Relaxed structures: P63/mmc La(0001) on Fm-3m DyH2(111)

1 cell of La(0001) on 1 of DyH2(111), with [2-1-10] along [10-1]; the film is strained by −2.5% and −2.5% in the plane and +3.6% along its normal. The learned potential PET-MAD placed the film on the substrate, for up to three pairs of terminations. DFT then relaxed up to 6 Å on each side of the interface, with the rest of the substrate held and the rest of the film rigid, and the same atoms of each slab alone.

The interface (Dy4H8La4), relaxed in r2SCAN+rVV10:
16
Lattice="3.6545 0 0 -1.8273 3.1649 0 0 0 35.84" pbc="T T F"
H -0.006 2.114 7.007
Dy 1.82 3.162 7.939
H 1.816 1.052 8.619
H 1.819 3.164 10.127
Dy 1.821 1.052 10.907
H -0.008 2.109 11.654
H 1.815 1.055 13.139
Dy -0.015 2.112 13.882
H 3.641 0.001 14.646
H -0.01 2.111 16.112
Dy 3.648 0 16.871
H 1.818 1.056 17.579
La 1.821 1.056 19.986
La -0.868 2.685 23.07
La 0.796 1.706 26.092
La 2.621 0.654 28.994

The strained slab of P63/mmc La(0001) alone (La4), relaxed in r2SCAN+rVV10:
4
Lattice="3.6545 0 0 -1.8273 3.1649 0 0 0 22.4" pbc="T T F"
La 0.808 1.779 6.747
La -1.046 2.852 9.585
La 0.814 1.788 12.698
La 2.639 0.735 15.6
